Relaxed structures from a DFT study of N on C's site at the C core of the basal 30° Shockley partial in SiC (P63mc)

They can include metastable forms and reference structures, such as a clean host or a free molecule. Learned potentials proposed many of the starting structures, and made any amorphous part.

The defect in the dipole's cell (C447NSi448, charge +1), relaxed in r2SCAN:
896
Lattice="19.1785 -20.1684 -0.681 18.2296 20.1684 0.7312 0 0 12.3107" pbc="T T T"
Si 20.818 -2.199 0.134
C 15.368 -0.333 0.077
Si 11.861 0.269 0.062
C 17.27 -17.957 0.192
Si 20.835 -17.333 0.195
C 20.888 -15.442 0.249
C 20.896 -5.353 0.243
Si 19.106 -4.73 0.23
C 19.05 -2.833 0.16
C 24.43 -2.8 0.185
Si 15.498 -2.224 0.195
Si 26.208 -2.137 0.197
C 15.553 -15.434 0.285
Si 19.113 -14.809 0.26
C 19.141 -12.913 0.291
C 24.502 -12.927 0.314
Si 15.585 -12.289 0.325
Si 20.925 -12.29 0.291
C 15.592 -10.402 0.325
C 20.932 -10.398 0.303
Si 17.369 -9.773 0.303
Si 22.713 -9.762 0.323
C 17.361 -7.877 0.285
C 22.705 -7.861 0.317
Si 15.583 -7.263 0.3
Si 20.918 -7.244 0.284
C 15.561 -5.372 0.273
Si 13.783 -4.762 0.314
Si 24.473 -4.696 0.278
C 13.741 -2.853 0.276
Si 10.248 -2.324 0.343
C 13.806 -12.903 0.364
C 10.258 -10.389 0.427
C 26.288 -10.404 0.384
Si 12.037 -9.775 0.376
C 12.034 -7.889 0.357
Si 10.253 -7.286 0.417
Si 26.284 -7.211 0.392
C 10.251 -5.407 0.42
C 26.279 -5.3 0.359
Si 28.07 -9.768 0.45
C 28.066 -7.856 0.477
Si 8.477 -4.786 0.496
Si 29.895 -4.699 0.543
C 8.489 -2.905 0.535
C 31.673 -5.352 0.596
C 29.939 -2.802 0.604
Si 8.67 0.251 0.595
C 3.222 -2.844 0.665
Si 4.998 -2.222 0.65
Si 31.753 -2.192 0.69
C 5.08 -0.327 0.746
C 31.88 -0.297 0.837
Si 3.327 0.312 0.776
Si 35.421 0.321 0.837
Si 30.142 0.344 0.91
C 3.427 2.202 0.873
Si 7.049 2.789 0.937
C 8.854 2.113 0.987
C 30.202 2.242 1.025
Si 33.74 2.845 0.961
C 7.092 4.684 0.995
Si 5.302 5.339 0.964
Si 7.111 7.861 1.04
Si 28.48 2.971 1.142
Si 10.697 5.298 1.122
Si 32.018 5.374 1.07
C 10.69 7.21 1.123
C 28.491 4.828 1.163
Si 26.71 5.42 1.241
C 26.709 7.298 1.232
Si 12.472 7.854 1.205
Si 28.488 7.904 1.173
C 12.465 9.752 1.215
Si 24.927 10.399 1.227
C 24.93 12.282 1.223
Si 12.472 12.923 1.248
C 24.997 2.252 1.315
C 12.496 4.678 1.256
C 23.182 4.753 1.322
Si 16.078 5.349 1.327
Si 21.405 5.373 1.343
C 16.052 7.243 1.282
C 21.384 7.264 1.309
Si 17.829 7.876 1.304
Si 23.155 7.897 1.284
C 17.818 9.764 1.292
C 23.15 9.777 1.266
Si 14.249 10.39 1.261
Si 19.597 10.399 1.292
C 14.253 12.289 1.282
C 19.604 12.292 1.299
Si 17.828 12.915 1.308
Si 23.158 12.908 1.27
C 17.853 14.804 1.339
C 23.175 14.792 1.3
Si 16.081 15.438 1.339
Si 21.41 15.431 1.337
Si 25.072 0.352 1.437
C 14.343 2.189 1.426
C 19.703 2.215 1.427
Si 12.531 2.787 1.358
Si 17.918 2.838 1.428
Si 23.223 2.865 1.372
C 17.864 4.724 1.357
C 16.133 17.333 1.4
Si 17.922 17.963 1.417
C 23.339 -0.297 1.526
Si 19.803 0.321 1.533
C 18.004 19.859 1.495
C 18.048 -0.322 1.571
Si 14.457 0.303 1.609
C 19.932 -17.959 1.72
Si 18.167 -17.329 1.739
C 16.391 -2.845 1.733
C 21.727 -2.822 1.696
Si 18.151 -2.211 1.687
Si 23.5 -2.181 1.69
C 12.67 -0.354 1.679
C 18.216 -15.439 1.793
Si 16.446 -14.806 1.824
Si 21.792 -14.815 1.797
C 21.819 -12.916 1.828
Si 18.252 -12.29 1.834
C 18.26 -10.401 1.84
Si 20.039 -9.768 1.838
C 14.695 -7.879 1.848
C 20.03 -7.871 1.825
Si 18.248 -7.254 1.817
C 18.224 -5.364 1.781
C 23.58 -5.334 1.82
Si 16.443 -4.741 1.795
Si 21.782 -4.718 1.776
C 27.206 -2.721 1.816
Si 12.827 -2.238 1.815
C 16.471 -12.912 1.855
Si 12.924 -12.276 1.914
Si 23.606 -12.293 1.85
C 12.928 -10.396 1.907
C 23.609 -10.396 1.869
Si 14.703 -9.772 1.867
Si 25.393 -9.76 1.913
C 25.387 -7.848 1.92
Si 12.914 -7.268 1.884
Si 23.597 -7.23 1.861
C 12.895 -5.375 1.868
Si 11.113 -4.761 1.946
Si 27.19 -4.654 1.904
Si 9.365 -9.774 1.974
C 9.363 -7.896 1.961
Si 7.589 -7.277 2.022
Si 28.965 -7.224 2.034
C 7.599 -5.399 2.045
C 11.069 -2.829 1.951
C 28.975 -5.319 2.051
Si 5.838 -4.75 2.105
Si 7.664 -2.259 2.118
Si 29.051 -2.159 2.144
Si 32.581 -4.723 2.16
C 5.878 -2.856 2.163
C 32.632 -2.826 2.228
Si 2.348 -2.209 2.216
C 7.833 -0.367 2.194
Si 34.432 -2.201 2.266
C 2.423 -0.314 2.292
Si 0.668 0.319 2.316
Si 6.025 0.288 2.276
Si 27.634 0.549 2.348
C 34.522 -0.306 2.365
Si 32.763 0.329 2.402
C 6.128 2.174 2.444
Si 4.343 2.821 2.429
C 29.273 -0.293 2.455
C 32.845 2.219 2.496
C 4.395 4.713 2.487
Si 9.78 2.731 2.62
Si 31.093 2.861 2.566
C 9.792 4.645 2.625
C 31.125 4.751 2.615
Si 7.999 5.311 2.559
C 8.008 7.221 2.584
C 27.619 2.369 2.705
Si 29.37 5.418 2.694
C 29.377 7.297 2.703
Si 9.791 7.851 2.652
C 9.787 9.754 2.679
Si 11.569 10.393 2.745
Si 25.851 2.918 2.825
C 25.827 4.791 2.798
Si 13.396 5.33 2.799
Si 24.055 5.397 2.845
C 13.374 7.228 2.759
C 18.721 7.254 2.85
C 24.043 7.282 2.821
Si 15.154 7.866 2.81
Si 20.494 7.885 2.846
Si 25.818 7.903 2.777
C 15.144 9.757 2.806
C 20.486 9.77 2.829
C 25.816 9.778 2.758
Si 16.926 10.394 2.829
Si 22.263 10.402 2.809
C 11.569 12.299 2.772
C 16.932 12.29 2.842
C 22.268 12.291 2.811
Si 15.153 12.915 2.83
Si 20.495 12.914 2.839
C 11.608 2.134 2.894
C 22.354 2.23 2.93
C 15.191 4.713 2.867
C 20.526 4.735 2.893
Si 18.746 5.361 2.89
C 15.178 14.807 2.862
C 20.518 14.801 2.87
Si 18.749 15.435 2.888
C 18.796 17.329 2.945
C 26.052 -0.247 2.99
Si 22.443 0.335 3.046
C 17.037 2.206 2.976
Si 15.244 2.828 2.954
Si 20.576 2.848 2.952
C 15.402 -0.334 3.132
C 20.693 -0.311 3.092
Si 17.15 0.312 3.091
C 19.047 -2.833 3.24
Si 20.814 -2.199 3.214
C 17.271 -17.957 3.269
Si 20.836 -17.333 3.271
C 20.888 -15.442 3.326
Si 19.113 -14.809 3.337
C 15.563 -5.374 3.347
C 20.894 -5.353 3.322
Si 19.105 -4.729 3.309
C 13.743 -2.865 3.334
C 24.446 -2.787 3.262
Si 15.493 -2.223 3.261
Si 26.236 -2.118 3.281
Si 11.787 0.259 3.296
C 15.553 -15.434 3.362
C 13.807 -12.903 3.442
C 19.141 -12.913 3.368
C 24.499 -12.923 3.391
Si 15.585 -12.289 3.401
Si 20.925 -12.29 3.369
C 15.592 -10.403 3.4
C 20.932 -10.398 3.38
Si 17.369 -9.773 3.379
Si 22.713 -9.763 3.401
C 12.034 -7.89 3.434
C 17.362 -7.878 3.361
C 22.704 -7.862 3.395
Si 15.584 -7.263 3.377
Si 20.918 -7.245 3.362
C 26.281 -5.3 3.435
Si 13.785 -4.76 3.387
Si 24.479 -4.689 3.356
C 10.257 -10.388 3.505
C 26.287 -10.404 3.462
Si 12.037 -9.775 3.452
Si 28.07 -9.768 3.528
Si 10.253 -7.288 3.486
Si 26.285 -7.211 3.468
C 10.248 -5.415 3.492
C 28.066 -7.856 3.554
Si 8.475 -4.792 3.585
Si 29.893 -4.7 3.626
C 8.475 -2.916 3.646
Si 10.226 -2.316 3.6
C 31.672 -5.351 3.675
C 3.222 -2.844 3.737
C 29.935 -2.804 3.694
Si 4.999 -2.221 3.72
Si 31.748 -2.188 3.774
C 5.086 -0.326 3.791
Si 3.329 0.312 3.834
Si 8.593 0.264 3.842
C 31.86 -0.294 3.933
Si 35.423 0.321 3.915
C 3.429 2.202 3.947
Si 30.102 0.352 4.005
Si 7.035 2.805 4.022
Si 33.74 2.845 4.038
Si 5.298 5.344 4.042
C 8.814 2.139 4.085
C 30.205 2.24 4.109
C 7.082 4.695 4.075
Si 32.019 5.374 4.147
Si 7.11 7.862 4.118
C 10.219 -0.505 4.161
Si 28.474 2.927 4.229
C 28.486 4.803 4.245
Si 10.699 5.3 4.196
C 10.69 7.211 4.2
C 12.502 4.687 4.329
Si 26.713 5.415 4.319
C 26.71 7.296 4.309
Si 12.472 7.853 4.282
Si 28.487 7.906 4.25
C 12.465 9.752 4.293
C 23.15 9.777 4.343
Si 14.249 10.389 4.339
Si 24.927 10.4 4.304
C 24.93 12.283 4.299
Si 12.472 12.923 4.326
Si 23.159 12.909 4.345
C 24.996 2.261 4.39
Si 12.539 2.799 4.425
Si 23.223 2.866 4.447
C 17.863 4.725 4.437
C 23.181 4.754 4.399
Si 16.078 5.35 4.406
Si 21.405 5.373 4.42
C 16.052 7.244 4.361
C 21.384 7.265 4.387
Si 17.829 7.876 4.382
Si 23.154 7.897 4.361
C 17.818 9.764 4.37
Si 19.597 10.399 4.37
C 14.253 12.289 4.359
C 19.604 12.292 4.377
Si 17.828 12.915 4.386
C 17.854 14.804 4.417
C 23.175 14.793 4.373
Si 16.082 15.438 4.416
Si 21.41 15.431 4.412
Si 25.111 0.369 4.497
C 14.357 2.191 4.495
C 19.702 2.215 4.507
Si 17.917 2.837 4.506
C 16.134 17.333 4.477
Si 17.923 17.963 4.495
C 23.358 -0.289 4.587
Si 19.796 0.321 4.615
C 18.005 19.859 4.574
C 18.038 -0.32 4.657
Si 14.538 0.301 4.664
C 19.935 -17.96 4.797
Si 18.168 -17.33 4.816
C 16.381 -2.841 4.813
C 21.731 -2.819 4.771
Si 18.144 -2.209 4.766
Si 23.505 -2.173 4.762
C 12.848 -0.365 4.753
C 18.216 -15.44 4.871
Si 16.446 -14.806 4.902
Si 21.788 -14.811 4.875
C 16.471 -12.911 4.933
C 21.817 -12.913 4.906
Si 18.251 -12.29 4.912
Si 23.605 -12.293 4.929
C 18.259 -10.401 4.918
C 23.609 -10.396 4.947
Si 14.708 -9.778 4.945
Si 20.038 -9.768 4.916
C 14.706 -7.892 4.925
C 20.029 -7.871 4.903
Si 18.246 -7.253 4.895
Si 23.597 -7.23 4.937
C 12.928 -5.416 4.946
C 18.221 -5.363 4.859
C 23.581 -5.334 4.894
Si 16.438 -4.738 4.872
Si 21.784 -4.716 4.852
C 27.196 -2.731 4.897
Si 12.872 -2.262 4.883
Si 12.924 -12.275 4.991
C 12.929 -10.395 4.984
Si 25.393 -9.759 4.991
C 9.366 -7.889 5.04
C 25.387 -7.847 4.997
Si 12.931 -7.287 4.962
Si 11.154 -4.839 5.018
Si 27.188 -4.658 4.982
C 11.168 -3.008 5.02
Si 9.366 -9.771 5.053
Si 7.588 -7.279 5.101
Si 28.965 -7.225 5.112
C 7.591 -5.404 5.125
C 28.973 -5.322 5.13
Si 5.828 -4.757 5.183
Si 32.583 -4.724 5.236
C 5.845 -2.869 5.243
Si 7.6 -2.251 5.199
Si 29.022 -2.148 5.223
C 32.637 -2.829 5.303
Si 2.355 -2.209 5.293
Si 34.434 -2.201 5.343
C 7.616 -0.357 5.295
C 2.441 -0.313 5.37
C 34.528 -0.307 5.44
Si 0.676 0.317 5.393
Si 5.928 0.304 5.368
C 29.161 -0.263 5.516
Si 32.774 0.33 5.471
C 6.102 2.189 5.524
Si 4.332 2.833 5.509
C 32.849 2.221 5.573
Si 31.097 2.863 5.64
C 4.388 4.721 5.565
Si 8.001 5.313 5.635
Si 9.796 2.745 5.685
C 9.797 4.653 5.701
C 31.127 4.752 5.691
C 8.008 7.222 5.662
Si 9.792 7.85 5.73
C 27.59 2.372 5.778
Si 29.372 5.421 5.763
C 13.374 7.228 5.839
C 29.378 7.298 5.778
C 9.787 9.754 5.757
C 25.817 9.78 5.836
Si 11.569 10.393 5.823
C 11.569 12.299 5.85
C 10.246 -0.515 5.901
Si 25.837 2.928 5.899
C 15.189 4.712 5.948
C 25.821 4.798 5.877
Si 13.394 5.328 5.879
Si 24.051 5.401 5.922
C 18.721 7.255 5.928
C 24.042 7.285 5.898
Si 15.154 7.866 5.888
Si 20.495 7.885 5.924
Si 25.818 7.904 5.854
C 15.144 9.757 5.884
C 20.487 9.77 5.907
Si 16.926 10.394 5.906
Si 22.263 10.403 5.887
C 16.932 12.29 5.92
C 22.27 12.292 5.889
Si 15.153 12.915 5.908
Si 20.496 12.915 5.917
C 15.179 14.806 5.939
C 20.519 14.802 5.948
C 25.945 -0.285 6.046
C 11.638 2.156 5.956
C 22.358 2.23 6.008
Si 15.239 2.826 6.029
Si 20.579 2.848 6.03
C 20.527 4.735 5.971
Si 18.747 5.361 5.967
Si 18.75 15.436 5.965
C 18.8 17.331 6.023
Si 22.455 0.336 6.115
Si 27.588 0.553 6.141
C 17.034 2.206 6.058
C 15.392 -0.33 6.246
C 20.702 -0.311 6.168
Si 11.864 0.272 6.202
Si 17.145 0.313 6.187
C 17.271 -17.957 6.347
C 19.049 -2.832 6.316
C 24.43 -2.8 6.341
Si 15.492 -2.219 6.349
Si 20.817 -2.199 6.29
Si 20.834 -17.332 6.35
C 15.553 -15.434 6.441
C 20.888 -15.442 6.404
Si 19.113 -14.809 6.415
C 19.141 -12.913 6.446
Si 20.925 -12.289 6.447
C 17.361 -7.878 6.44
Si 20.918 -7.244 6.439
C 15.562 -5.373 6.428
C 20.895 -5.352 6.398
Si 19.106 -4.729 6.385
Si 24.473 -4.696 6.434
C 13.741 -2.859 6.434
Si 26.207 -2.137 6.352
C 13.806 -12.903 6.52
C 24.501 -12.926 6.469
Si 15.585 -12.289 6.48
C 15.592 -10.402 6.481
C 20.932 -10.397 6.458
C 26.287 -10.404 6.539
Si 12.037 -9.774 6.532
Si 17.369 -9.772 6.458
Si 22.713 -9.762 6.479
C 12.034 -7.889 6.513
C 22.705 -7.861 6.473
Si 15.583 -7.262 6.454
Si 26.284 -7.211 6.547
C 26.279 -5.3 6.514
Si 13.783 -4.757 6.467
Si 10.247 -2.32 6.489
C 10.258 -10.389 6.583
Si 28.07 -9.768 6.606
C 28.066 -7.856 6.632
Si 10.253 -7.287 6.573
C 10.25 -5.412 6.577
Si 8.478 -4.786 6.651
Si 29.895 -4.699 6.699
C 8.488 -2.906 6.691
Si 8.665 0.249 6.746
C 31.673 -5.351 6.752
C 3.222 -2.844 6.822
C 29.94 -2.802 6.759
Si 4.998 -2.222 6.806
Si 31.754 -2.192 6.845
C 5.077 -0.327 6.904
Si 3.325 0.313 6.933
C 31.88 -0.297 6.992
Si 35.421 0.321 6.993
C 3.426 2.203 7.028
Si 30.142 0.344 7.066
C 8.848 2.116 7.143
Si 7.047 2.79 7.092
Si 33.74 2.845 7.117
Si 5.301 5.339 7.119
C 30.202 2.243 7.181
C 7.09 4.685 7.15
Si 32.018 5.374 7.225
Si 7.11 7.862 7.195
Si 28.48 2.971 7.297
C 28.491 4.827 7.319
Si 10.697 5.3 7.275
C 10.69 7.211 7.279
Si 28.488 7.904 7.328
C 12.497 4.683 7.414
Si 26.71 5.42 7.396
C 16.052 7.243 7.44
C 26.709 7.298 7.387
Si 12.472 7.854 7.36
Si 23.155 7.897 7.44
C 12.465 9.752 7.371
C 17.818 9.764 7.448
C 23.15 9.777 7.421
Si 14.249 10.39 7.417
Si 19.597 10.399 7.447
Si 24.927 10.399 7.383
C 14.253 12.29 7.437
C 24.93 12.282 7.379
Si 12.472 12.923 7.403
Si 23.159 12.908 7.425
C 24.997 2.252 7.471
Si 12.528 2.792 7.503
Si 23.223 2.865 7.527
C 17.864 4.725 7.515
C 23.182 4.753 7.478
Si 16.078 5.349 7.483
Si 21.405 5.373 7.498
C 21.384 7.265 7.465
Si 17.829 7.876 7.46
C 19.604 12.292 7.455
Si 17.828 12.915 7.463
C 17.853 14.804 7.495
C 23.175 14.792 7.456
Si 16.081 15.438 7.494
Si 21.41 15.431 7.492
Si 25.072 0.353 7.592
C 14.34 2.189 7.576
C 19.703 2.215 7.585
Si 17.918 2.838 7.582
C 16.133 17.333 7.555
Si 17.923 17.963 7.572
C 18.049 -0.322 7.735
C 23.34 -0.297 7.682
Si 19.804 0.321 7.693
C 18.004 19.859 7.651
Si 18.151 -2.211 7.843
Si 23.501 -2.181 7.845
Si 14.454 0.304 7.752
C 19.932 -17.959 7.875
Si 18.167 -17.329 7.894
C 18.216 -15.439 7.949
C 18.224 -5.363 7.937
Si 16.442 -4.741 7.948
Si 21.782 -4.718 7.931
C 16.39 -2.844 7.89
C 21.728 -2.822 7.851
C 12.665 -0.352 7.875
Si 16.446 -14.806 7.979
Si 21.791 -14.815 7.952
C 16.471 -12.912 8.01
C 21.819 -12.916 7.984
Si 18.252 -12.29 7.99
Si 23.606 -12.293 8.006
C 18.259 -10.401 7.995
C 23.609 -10.396 8.024
Si 14.703 -9.772 8.023
Si 20.038 -9.768 7.994
C 14.695 -7.878 8.003
C 20.03 -7.871 7.98
Si 12.915 -7.267 8.04
Si 18.248 -7.253 7.972
Si 23.597 -7.23 8.016
C 12.895 -5.373 8.025
C 23.58 -5.334 7.975
C 27.206 -2.721 7.971
Si 12.825 -2.239 7.96
Si 12.924 -12.276 8.069
C 12.928 -10.396 8.062
Si 9.364 -9.775 8.13
Si 25.393 -9.76 8.069
C 9.363 -7.896 8.118
C 25.387 -7.848 8.075
Si 11.113 -4.761 8.097
Si 27.191 -4.654 8.059
C 11.068 -2.831 8.103
Si 7.589 -7.277 8.178
Si 28.965 -7.224 8.189
C 7.599 -5.398 8.201
C 28.975 -5.318 8.206
Si 5.838 -4.75 8.261
Si 32.581 -4.723 8.315
C 5.879 -2.855 8.319
Si 7.665 -2.259 8.271
Si 29.052 -2.159 8.299
C 32.632 -2.826 8.383
Si 2.348 -2.209 8.371
Si 34.432 -2.201 8.422
C 7.835 -0.367 8.352
C 2.422 -0.314 8.449
Si 6.026 0.288 8.433
C 34.522 -0.306 8.521
Si 0.668 0.319 8.472
Si 27.634 0.549 8.503
C 29.273 -0.293 8.61
Si 32.762 0.329 8.557
C 6.127 2.174 8.6
Si 4.343 2.821 8.585
C 4.395 4.713 8.642
C 32.845 2.219 8.651
Si 31.093 2.861 8.721
Si 7.998 5.311 8.713
C 8.008 7.221 8.739
Si 9.772 2.732 8.77
C 9.793 4.644 8.779
C 31.126 4.751 8.77
Si 29.37 5.418 8.85
Si 9.792 7.851 8.807
C 9.787 9.754 8.834
C 27.619 2.368 8.86
C 13.375 7.229 8.915
C 29.377 7.297 8.859
Si 25.818 7.903 8.932
C 25.816 9.778 8.914
Si 11.569 10.393 8.9
C 11.569 12.299 8.927
Si 25.852 2.918 8.98
C 15.188 4.708 9.025
C 20.526 4.736 9.049
C 25.827 4.791 8.953
Si 13.396 5.332 8.953
Si 18.747 5.362 9.045
Si 24.055 5.397 9
C 18.721 7.254 9.005
C 24.043 7.282 8.976
Si 15.155 7.867 8.966
Si 20.495 7.885 9.001
C 15.144 9.758 8.962
C 20.486 9.77 8.985
Si 16.926 10.394 8.984
Si 22.263 10.402 8.965
C 16.932 12.29 8.997
C 22.268 12.291 8.966
Si 15.153 12.915 8.986
Si 20.495 12.914 8.994
C 15.178 14.807 9.017
C 20.518 14.801 9.025
Si 18.749 15.435 9.043
C 26.052 -0.247 9.145
C 11.613 2.131 9.054
C 17.032 2.204 9.133
C 22.354 2.23 9.086
Si 15.239 2.822 9.102
Si 20.577 2.848 9.108
C 18.796 17.33 9.101
C 20.695 -0.311 9.249
Si 17.146 0.312 9.25
Si 22.445 0.335 9.202
C 15.38 -0.338 9.298
C 17.27 -17.957 9.424
Si 20.836 -17.333 9.426
C 19.048 -2.833 9.396
C 24.446 -2.787 9.417
Si 15.498 -2.227 9.416
Si 20.815 -2.199 9.369
Si 26.236 -2.118 9.436
Si 11.774 0.27 9.431
C 15.553 -15.434 9.518
C 20.889 -15.443 9.482
Si 19.113 -14.809 9.492
C 19.141 -12.913 9.524
C 24.5 -12.924 9.547
Si 20.925 -12.29 9.524
C 20.932 -10.398 9.536
Si 17.369 -9.772 9.535
C 17.361 -7.877 9.517
Si 15.583 -7.262 9.532
Si 20.918 -7.245 9.518
C 15.561 -5.37 9.503
C 20.895 -5.353 9.477
Si 13.782 -4.76 9.543
Si 19.105 -4.73 9.464
Si 24.479 -4.69 9.511
C 13.737 -2.847 9.497
C 13.807 -12.903 9.597
Si 15.585 -12.289 9.556
C 15.592 -10.402 9.555
C 26.288 -10.404 9.617
Si 12.037 -9.775 9.607
Si 22.713 -9.763 9.557
C 12.034 -7.89 9.59
C 22.704 -7.862 9.551
Si 10.253 -7.288 9.642
Si 26.285 -7.211 9.624
C 10.25 -5.411 9.648
C 26.282 -5.3 9.59
C 10.257 -10.388 9.661
Si 28.07 -9.768 9.683
C 28.066 -7.856 9.709
Si 8.476 -4.791 9.74
Si 10.231 -2.32 9.744
C 31.672 -5.351 9.83
Si 29.893 -4.7 9.781
C 8.48 -2.912 9.803
C 29.935 -2.804 9.849
C 3.222 -2.844 9.893
Si 5 -2.222 9.875
Si 31.748 -2.188 9.93
C 5.089 -0.327 9.949
Si 3.331 0.312 9.99
Si 8.603 0.264 9.993
C 31.86 -0.294 10.088
Si 35.423 0.321 10.071
C 3.43 2.201 10.103
Si 30.102 0.352 10.161
C 8.817 2.136 10.239
Si 7.034 2.804 10.177
Si 33.74 2.845 10.194
C 7.084 4.693 10.23
Si 5.298 5.344 10.198
C 10.25 -0.502 10.32
C 30.205 2.24 10.265
Si 32.019 5.374 10.302
Si 7.11 7.861 10.273
Si 28.474 2.927 10.384
C 28.486 4.803 10.4
Si 10.698 5.3 10.35
C 10.691 7.21 10.355
Si 12.473 7.854 10.438
Si 28.487 7.906 10.406
C 12.465 9.752 10.449
C 24.997 2.261 10.545
C 12.503 4.687 10.484
Si 26.713 5.415 10.474
C 16.051 7.243 10.517
C 21.384 7.265 10.542
C 26.71 7.295 10.465
Si 17.829 7.876 10.537
Si 23.155 7.897 10.517
C 17.818 9.764 10.525
C 23.15 9.777 10.498
Si 14.249 10.39 10.494
Si 19.597 10.399 10.525
Si 24.927 10.4 10.46
C 14.253 12.29 10.515
C 19.604 12.292 10.533
C 24.93 12.283 10.455
Si 12.472 12.923 10.481
Si 17.828 12.915 10.541
Si 23.158 12.909 10.501
C 23.175 14.793 10.529
Si 12.537 2.808 10.579
Si 23.224 2.866 10.602
C 17.863 4.723 10.592
C 23.181 4.754 10.554
Si 16.077 5.348 10.561
Si 21.405 5.374 10.575
C 17.853 14.804 10.573
Si 16.081 15.438 10.572
Si 21.41 15.431 10.567
C 16.134 17.333 10.633
C 23.36 -0.289 10.742
Si 25.112 0.369 10.653
C 14.34 2.17 10.651
C 19.7 2.215 10.663
Si 17.915 2.837 10.661
Si 17.923 17.963 10.65
C 18.005 19.859 10.73
C 18.035 -0.321 10.811
Si 14.536 0.298 10.82
Si 19.796 0.32 10.77
C 21.732 -2.82 10.926
Si 18.146 -2.211 10.921
Si 23.506 -2.174 10.917
N 12.851 -0.368 10.919
C 19.935 -17.96 10.953
Si 18.168 -17.33 10.972
C 18.216 -15.44 11.026
Si 21.789 -14.811 11.031
C 18.221 -5.363 11.015
C 23.582 -5.335 11.049
Si 16.439 -4.74 11.028
Si 21.784 -4.716 11.008
C 16.382 -2.842 10.968
Si 12.877 -2.298 11.045
Si 16.446 -14.806 11.057
C 16.471 -12.911 11.088
C 21.818 -12.914 11.062
Si 12.925 -12.275 11.146
Si 18.251 -12.29 11.068
Si 23.605 -12.293 11.084
C 12.929 -10.394 11.14
C 18.259 -10.4 11.073
C 23.61 -10.396 11.102
Si 14.708 -9.778 11.1
Si 20.038 -9.768 11.072
Si 25.393 -9.759 11.146
C 14.705 -7.891 11.081
C 20.028 -7.871 11.058
Si 12.931 -7.29 11.117
Si 18.246 -7.254 11.05
Si 23.597 -7.23 11.092
C 12.928 -5.415 11.102
Si 27.188 -4.658 11.137
C 27.197 -2.732 11.053
Si 9.366 -9.771 11.208
C 9.366 -7.888 11.196
C 25.388 -7.848 11.153
Si 11.155 -4.84 11.173
C 11.174 -2.996 11.173
Si 7.588 -7.278 11.256
Si 28.964 -7.225 11.267
C 7.591 -5.403 11.28
C 28.973 -5.322 11.285
Si 5.828 -4.756 11.339
Si 32.583 -4.724 11.392
C 5.847 -2.869 11.398
Si 7.602 -2.252 11.354
Si 2.355 -2.209 11.449
Si 29.022 -2.148 11.378
C 7.632 -0.358 11.449
C 32.637 -2.829 11.458
Si 34.434 -2.202 11.498
C 2.441 -0.313 11.525
Si 0.676 0.317 11.548
Si 5.936 0.303 11.523
C 34.528 -0.307 11.596
Si 32.774 0.33 11.626
C 29.161 -0.263 11.671
C 6.105 2.187 11.68
C 32.849 2.221 11.728
Si 4.333 2.831 11.665
C 4.39 4.72 11.72
Si 9.796 2.74 11.837
Si 31.097 2.863 11.796
C 31.127 4.752 11.847
Si 8.002 5.31 11.791
C 8.009 7.22 11.817
C 27.59 2.372 11.934
C 9.801 4.647 11.856
Si 29.372 5.421 11.919
C 29.378 7.298 11.933
Si 9.792 7.85 11.885
C 9.787 9.754 11.912
C 10.267 -0.522 12.044
C 25.822 4.798 12.033
Si 13.394 5.328 12.036
C 13.374 7.226 11.994
Si 15.154 7.866 12.043
Si 25.818 7.904 12.009
C 15.143 9.757 12.039
C 25.817 9.78 11.991
Si 11.569 10.393 11.978
Si 22.263 10.403 12.042
C 11.569 12.299 12.005
C 22.269 12.292 12.044
C 11.653 2.133 12.1
Si 25.837 2.928 12.055
C 15.187 4.706 12.1
C 20.528 4.735 12.126
Si 18.748 5.361 12.122
Si 24.052 5.401 12.078
C 18.721 7.254 12.082
C 24.042 7.285 12.054
Si 20.495 7.885 12.079
C 20.487 9.77 12.062
Si 16.926 10.394 12.062
C 16.932 12.289 12.075
Si 15.153 12.915 12.063
Si 20.496 12.915 12.072
C 15.179 14.806 12.095
C 20.519 14.802 12.103
Si 18.75 15.436 12.121
C 25.946 -0.285 12.201
C 17.029 2.204 12.212
C 22.358 2.23 12.163
Si 15.235 2.822 12.191
Si 20.578 2.848 12.185
C 18.8 17.331 12.179
C 20.703 -0.311 12.321
Si 17.14 0.312 12.337
Si 22.456 0.336 12.269
Si 27.589 0.553 12.296
